Relaxed surfaces of Ba5Sn2O9 (C2)

Miller indices refer to the conventional cell with roughly a = 13.9 Å, b = 4.2 Å, c = 19.2 Å, beta = 99.8°. A slab's termination, or an adsorbate's site, needn't be the most stable one. Unless it was free, the lattice is the bulk crystal's, which may come from another functional.

A (20-1) slab (40 Ba, 72 O and 16 Sn atoms), relaxed in r2SCAN with the first 38 atoms held:
128
Lattice="8.304 0 0 2.076 19.2916 0 0 0 29.495" pbc="T T F"
Ba 4.188 7.013 12.508
Ba 8.34 7.013 12.508
Ba 4.145 2.979 12.812
Ba 8.297 2.979 12.812
O 2.088 5.005 12.765
O 6.24 5.005 12.765
O 2.073 0.955 13.154
O 6.225 0.955 13.154
Ba 2.071 18.166 13.261
Ba 6.223 18.166 13.261
O 4.149 16.114 13.606
O 8.301 16.114 13.606
Ba 2.07 14.03 13.691
Ba 6.222 14.03 13.691
O 4.177 11.921 14.032
O 8.329 11.921 14.032
Ba 2.036 9.996 14.118
Ba 6.188 9.996 14.118
O 1.169 7.641 14.748
O 5.321 7.641 14.748
Ba 2.036 5.287 15.377
Ba 6.188 5.287 15.377
O 4.177 3.362 15.463
O 8.329 3.362 15.463
Ba 2.07 1.253 15.804
Ba 6.222 1.253 15.804
O 2.073 18.461 15.889
O 6.225 18.461 15.889
Ba 4.147 16.408 16.234
Ba 8.299 16.408 16.234
O 2.073 14.328 16.341
O 6.225 14.328 16.341
O 2.088 10.278 16.73
O 6.24 10.278 16.73
Ba 4.145 12.304 16.683
Ba 8.297 12.304 16.683
Ba 4.188 8.27 16.987
Ba 8.34 8.27 16.987
Ba 8.311 6.406 8.446
O 2.191 4.622 8.623
O 6.119 4.63 8.625
Ba 4.152 6.292 8.595
O 8.293 8.718 8.638
Ba 4.148 2.465 8.974
Ba 8.3 2.473 8.98
O 2.059 0.514 9.066
O 6.238 0.517 9.065
Ba 2.073 17.693 9.406
Ba 6.22 17.685 9.409
O 4.15 15.704 9.514
O 8.297 15.696 9.521
Ba 2.076 13.62 9.847
Ba 6.212 13.62 9.847
O 4.148 11.607 9.878
O 8.301 11.712 9.94
Ba 1.865 9.679 10.007
Ba 6.428 9.681 10
O 2.156 6.918 10.438
O 6.072 6.922 10.447
O 8.302 4.821 10.648
O 4.151 4.725 10.697
Sn 2.077 4.86 10.696
Sn 6.226 4.862 10.697
O 2.032 2.781 10.858
O 6.26 2.783 10.857
Sn 2.069 0.709 11.103
O 4.148 0.726 11.087
Sn 6.226 0.712 11.102
O 8.3 0.7 11.095
O 4.155 17.948 11.328
O 8.29 17.952 11.327
O 2.072 15.903 11.545
O 6.221 15.896 11.547
Sn 4.147 15.869 11.552
Sn 8.298 15.88 11.554
O 4.143 13.806 11.778
O 8.297 13.838 11.829
Sn 4.143 11.664 11.93
Sn 8.296 11.741 11.976
O 2.068 11.812 11.954
O 6.224 11.808 11.953
O 8.287 9.637 12.1
O 4.12 9.612 12.183
O 4.119 5.671 17.313
O 8.287 5.646 17.395
O 2.068 3.469 17.541
O 6.224 3.476 17.542
Sn 8.296 3.542 17.519
Sn 4.144 3.619 17.565
O 8.293 1.445 17.666
O 4.148 1.477 17.717
Sn 2.071 18.694 17.941
O 4.148 18.68 17.948
Sn 6.223 18.705 17.943
O 8.298 18.671 17.95
O 2.08 16.623 18.168
O 6.214 16.626 18.167
Sn 2.069 14.572 18.393
O 4.148 14.557 18.408
Sn 6.226 14.573 18.392
O 8.3 14.583 18.4
O 2.033 12.501 18.636
O 6.26 12.501 18.639
Sn 2.077 10.423 18.799
Sn 6.226 10.421 18.798
O 8.302 10.462 18.846
O 4.15 10.557 18.798
O 6.072 8.361 19.049
O 2.156 8.364 19.057
Ba 1.865 5.603 19.488
Ba 6.428 5.602 19.494
Ba 2.077 1.663 19.648
Ba 6.212 1.662 19.647
O 8.3 3.571 19.555
O 4.148 3.675 19.617
O 2.074 18.878 19.974
O 6.221 18.87 19.981
Ba 4.15 16.89 20.086
Ba 8.296 16.882 20.089
O 2.059 14.765 20.43
O 6.237 14.77 20.429
Ba 4.148 12.818 20.521
Ba 8.3 12.81 20.515
O 8.293 6.565 20.857
Ba 4.152 8.991 20.9
O 2.191 10.661 20.872
O 6.119 10.653 20.87
Ba 8.31 8.877 21.049

A (10-1) slab (20 Ba, 36 O and 8 Sn atoms), relaxed in r2SCAN with the first 28 atoms held:
64
Lattice="4.152 0 0 0 21.7347 0 0 0 29.3872" pbc="T T F"
O 2.071 2.03 12.089
Sn 4.147 2.035 12.091
O 0.025 15.154 12.324
O 4.145 4.077 12.508
Ba 2.07 17.264 12.665
O 2.073 6.048 13.004
Sn 4.148 6.118 13.019
O 4.149 19.268 13.241
O 4.103 8.142 13.529
Ba 2.071 21.325 13.56
Ba 0.036 10.758 13.978
O 4.149 1.598 14.114
Ba 2.069 3.627 14.426
O 2.088 12.745 14.367
O 0.012 5.564 15.021
Ba 4.145 14.683 14.961
O 2.073 16.711 15.273
Ba 2.112 7.551 15.409
Ba 4.147 18.719 15.827
O 2.027 10.167 15.858
O 2.073 20.776 16.147
Sn 2.072 12.191 16.369
O 4.149 12.262 16.383
Ba 4.146 1.046 16.722
O 2.069 14.233 16.879
O 2.101 3.155 17.063
Sn 2.071 16.274 17.297
O 4.147 16.279 17.299
Ba 2.085 14.428 8.106
O 0.01 16.148 8.271
Ba 2.077 18.236 8.901
O 4.15 20.123 9.215
O 0.008 13.692 9.683
Ba 2.072 0.49 9.776
O 4.148 2.4 10.079
Sn 0.008 15.651 10.34
O 2.085 15.777 10.254
Ba 2.07 4.524 10.688
O 0.002 17.681 10.782
O 0.005 6.497 10.985
O 2.074 19.716 11.212
Sn 4.15 19.721 11.223
Ba 2.079 8.378 11.502
Ba 2.088 13.088 11.744
O 4.148 21.732 11.665
O 2.033 10.698 12.099
O 4.109 7.611 17.288
Ba 0.012 5.221 17.643
O 2.072 18.312 17.722
Ba 0.003 9.931 17.885
Sn 2.074 20.323 18.164
O 4.15 20.328 18.175
O 2.081 11.812 18.402
O 2.078 0.628 18.605
Ba 4.146 13.785 18.699
Sn 2.084 2.658 19.048
O 0.009 2.532 19.133
O 2.072 15.909 19.308
Ba 4.148 17.819 19.611
O 2.084 4.617 19.704
O 2.074 19.921 20.172
Ba 0.001 0.073 20.487
O 2.086 2.161 21.116
Ba 0.009 3.881 21.281

A (20-1) slab (20 Ba, 36 O and 8 Sn atoms), relaxed in r2SCAN with the first 22 atoms held:
64
Lattice="4.152 0 0 2.076 19.2916 0 0 0 28.8653" pbc="T T F"
O 2.073 11.791 11.949
Sn 4.148 11.719 11.957
O 4.103 9.638 12.11
Ba 4.188 7.013 12.508
Ba 4.145 2.979 12.812
O 2.088 5.005 12.765
O 2.073 0.955 13.154
Ba 2.071 18.166 13.261
O 4.149 16.114 13.606
Ba 2.07 14.03 13.691
O 4.177 11.921 14.032
Ba 2.036 9.996 14.118
O 1.169 7.641 14.748
Ba 2.036 5.287 15.377
O 4.177 3.362 15.463
Ba 2.07 1.253 15.804
O 2.073 18.461 15.889
Ba 4.147 16.408 16.234
O 2.073 14.328 16.341
O 2.088 10.278 16.73
Ba 4.145 12.304 16.683
Ba 4.188 8.27 16.987
Ba 4.155 6.435 8.502
O 2.078 4.559 8.643
O 4.141 8.718 8.607
Ba 4.148 2.534 8.969
O 2.072 0.488 9.068
Ba 2.071 17.696 9.397
O 4.148 15.732 9.522
Ba 2.069 9.622 9.842
Ba 2.073 13.575 9.82
O 4.152 11.84 9.927
O 2.032 6.887 10.532
O 4.149 4.729 10.728
Sn 2.074 4.855 10.683
O 2.07 2.767 10.904
Sn 2.071 0.709 11.087
O 4.147 0.705 11.122
O 4.147 17.956 11.375
Sn 4.147 15.874 11.542
O 2.071 15.913 11.582
O 4.145 13.849 11.906
Sn 4.145 3.555 17.523
O 4.129 5.664 17.456
O 2.071 3.491 17.593
O 4.145 1.478 17.755
Sn 2.071 18.693 17.931
O 4.147 18.691 17.981
O 2.071 16.627 18.212
Sn 2.071 14.569 18.379
O 4.147 14.563 18.433
O 2.07 12.484 18.676
Sn 2.076 10.411 18.791
O 4.15 10.469 18.874
O 2.033 8.315 19.137
Ba 2.072 5.516 19.33
O 4.15 3.74 19.593
Ba 2.069 1.602 19.672
O 2.072 18.902 19.978
Ba 4.147 16.882 20.086
O 2.072 14.749 20.43
Ba 4.147 12.876 20.525
O 2.08 10.603 20.892
Ba 4.159 9.035 21.011

A (30-2) slab (50 Ba, 90 O and 20 Sn atoms), relaxed in r2SCAN with the first 84 atoms held:
160
Lattice="4.152 0 0 0 59.6056 0 0 0 29.0415" pbc="T T F"
O 4.149 23.344 12.142
O 0.012 27.411 12.221
Ba 2.112 29.436 12.196
Sn 2.072 34.174 12.189
O 4.149 34.246 12.189
O 1.169 10.639 12.277
O 2.069 36.277 12.273
Sn 2.071 38.36 12.265
O 4.147 38.366 12.266
O 2.071 40.442 12.277
Sn 2.071 42.523 12.288
O 4.147 42.518 12.287
O 2.069 44.607 12.281
O 0.012 53.472 12.332
O 4.149 2.091 12.437
O 4.149 46.637 12.364
Sn 2.072 46.71 12.364
Ba 2.112 51.448 12.357
O 4.149 57.54 12.411
Ba 2.071 0.013 12.544
O 0.025 6.305 12.495
O 2.027 48.795 12.451
Ba 2.069 55.49 12.519
Ba 2.07 4.171 12.592
Ba 2.036 8.227 12.632
Ba 4.112 32.214 14.138
Ba 4.146 36.271 14.177
Ba 4.147 40.429 14.225
O 2.101 34.136 14.274
O 2.073 38.35 14.332
Ba 4.145 44.557 14.25
O 4.103 51.253 14.318
O 2.073 42.508 14.358
O 2.088 46.575 14.437
Ba 0.036 48.6 14.413
Sn 4.148 53.338 14.405
O 2.073 53.41 14.405
O 4.147 0 14.493
O 2.071 2.076 14.504
Sn 4.147 2.082 14.504
O 4.145 4.165 14.497
O 2.088 13.031 14.549
O 3.245 29.803 14.493
O 4.145 55.441 14.489
O 2.071 57.53 14.482
Sn 4.147 57.524 14.481
O 2.073 6.196 14.58
Sn 4.148 6.268 14.58
Ba 0.036 11.006 14.573
O 2.073 17.098 14.628
O 4.103 8.353 14.668
Ba 4.145 15.048 14.735
O 2.073 21.255 14.653
O 2.101 25.469 14.712
Ba 4.147 19.177 14.76
Ba 4.146 23.335 14.808
Ba 4.112 27.391 14.848
Ba 2.036 51.378 16.354
Ba 2.07 55.435 16.394
Ba 2.071 59.593 16.442
Ba 2.069 4.116 16.467
O 2.027 10.811 16.534
O 0.025 53.3 16.49
O 4.149 57.514 16.549
O 4.149 2.066 16.574
Ba 2.112 8.158 16.629
Sn 2.072 12.896 16.622
O 4.149 12.968 16.622
O 0.012 6.133 16.653
O 2.069 14.999 16.705
Sn 2.071 17.082 16.697
O 4.147 17.088 16.698
O 2.071 19.164 16.709
Sn 2.071 21.245 16.721
O 4.147 21.24 16.72
O 2.069 23.329 16.713
O 1.169 48.967 16.709
Sn 2.072 25.432 16.797
O 4.149 25.359 16.796
Ba 2.112 30.17 16.789
O 0.012 32.194 16.765
O 4.149 36.262 16.844
O 2.027 27.517 16.884
O 4.149 40.419 16.87
O 0.034 15.217 7.843
Ba 2.104 13.406 8.046
O 0.014 19.309 7.991
O 0.001 23.441 8.04
Ba 2.097 17.249 8.064
Ba 2.086 21.23 8.136
O 0.007 27.595 8.069
Ba 2.087 29.126 8.115
Ba 2.077 25.248 8.176
O 0.029 13.06 9.667
O 2.108 15.182 9.865
Sn 0.03 15.088 9.975
O 0.021 17.171 9.978
O 2.09 19.244 10.018
O 0.008 21.3 10.041
Sn 0.014 19.216 10.052
Sn 0.002 23.339 10.097
O 2.078 23.37 10.064
O 4.152 25.451 10.065
O 2.077 27.495 10.092
O 4.112 29.664 10.099
O 2.076 34.292 10.132
Sn 0.003 27.505 10.174
Ba 4.149 32.39 10.189
O 2.072 38.404 10.22
O 2.072 42.573 10.24
Ba 4.147 36.328 10.308
O 2.081 46.773 10.28
Ba 0.011 48.304 10.3
Ba 4.147 40.387 10.352
Ba 4.145 44.439 10.389
Ba 2.121 12.742 11.836
O 0.062 15.087 12.008
Ba 2.093 17.052 12.013
O 2.058 32.088 12.004
O 0.014 19.23 12.1
Ba 2.081 21.22 12.072
Ba 2.074 25.337 12.121
O 0.044 44.576 16.938
Ba 2.071 34.192 16.983
Ba 2.075 38.296 16.995
Ba 2.08 42.48 17.033
Ba 2.081 46.809 17.265
O 0.015 8.791 18.194
Ba 0.011 11.014 18.565
Ba 4.146 14.995 18.6
O 2.078 12.923 18.685
O 2.072 17.075 18.733
Ba 4.147 19.169 18.663
Ba 4.148 23.313 18.711
O 2.072 21.165 18.752
O 2.075 25.126 18.812
O 4.111 30.064 18.801
O 2.074 32.243 18.829
Sn 0 32.077 18.857
O 4.148 34.2 18.888
Sn 4.15 36.231 18.927
O 2.074 36.283 18.919
O 0 38.317 18.898
Sn 0.001 40.358 18.941
O 2.077 40.38 18.943
O 0.007 42.441 18.959
Sn 0.013 44.498 19
O 2.09 44.418 19.1
Ba 4.149 27.199 19.158
O 0.013 46.535 19.276
O 2.065 27.987 20.509
Ba 2.078 30.197 20.843
Ba 2.075 34.075 20.84
O 0.002 32.228 20.916
Ba 2.075 38.189 20.888
Ba 2.08 42.242 20.936
O 4.15 36.325 20.967
O 0.002 40.384 20.989
Ba 2.09 46.095 21.013
O 0.016 44.413 21.137

A (001) slab (20 Ba, 36 O and 8 Sn atoms), relaxed in r2SCAN with the first 34 atoms held:
64
Lattice="7.279 0 0 2.3683 7.9591 0 0 0 34.7345" pbc="T T F"
Ba 1.202 1.815 12.847
Ba 2.386 5.795 12.847
O 6.075 0.366 13.397
O 7.259 4.345 13.397
Ba 4.925 2.872 13.968
Ba 6.109 6.852 13.968
O 2.486 3.595 14.768
O 3.67 7.575 14.768
Sn 6.686 0.181 15.38
O 7.279 2.171 15.386
Sn 7.871 4.161 15.38
O 8.463 6.15 15.386
O 4.795 0.742 15.997
O 5.979 4.722 15.997
Ba 2.377 1.464 16.789
Ba 3.561 5.443 16.789
O 0.001 0.005 17.367
O 1.186 3.985 17.367
Ba 6.089 2.525 17.945
Ba 7.273 6.505 17.945
O 3.67 3.243 18.737
O 4.854 7.222 18.737
O 1.187 1.818 19.349
O 2.371 5.797 19.349
Sn 1.78 3.808 19.354
Sn 2.964 7.787 19.354
O 5.979 0.39 19.967
O 7.163 4.369 19.967
Ba 3.541 1.118 20.766
Ba 4.726 5.098 20.766
O 2.392 3.628 21.338
O 3.576 7.607 21.338
Ba 7.265 2.177 21.887
Ba 8.45 6.156 21.887
O 3.181 7.714 8.162
Ba 7.287 1.937 8.92
Ba 8.572 6.375 8.899
O 4.995 0.716 9.416
O 6.04 4.665 9.401
Ba 4.936 7.17 9.885
Ba 3.883 3.217 10.158
O 1.396 3.947 10.716
O 2.537 7.894 10.965
Sn 6.735 4.513 11.325
Sn 5.516 0.522 11.422
O 6.181 2.502 11.417
O 7.317 6.491 11.427
O 3.629 1.167 11.985
O 4.786 5.004 11.99
O 4.837 2.824 22.749
O 6.049 6.946 22.746
O 2.286 1.49 23.316
Sn 2.95 3.47 23.313
O 3.517 5.459 23.308
Sn 4.101 7.438 23.41
O 8.296 4.054 23.768
O 7.069 0.043 24.018
Ba 4.583 0.776 24.577
Ba 5.901 4.783 24.848
O 3.47 3.275 25.318
O 4.795 7.287 25.335
Ba 1.179 2.057 25.816
Ba 2.266 5.578 25.836
O 7.655 4.24 26.573
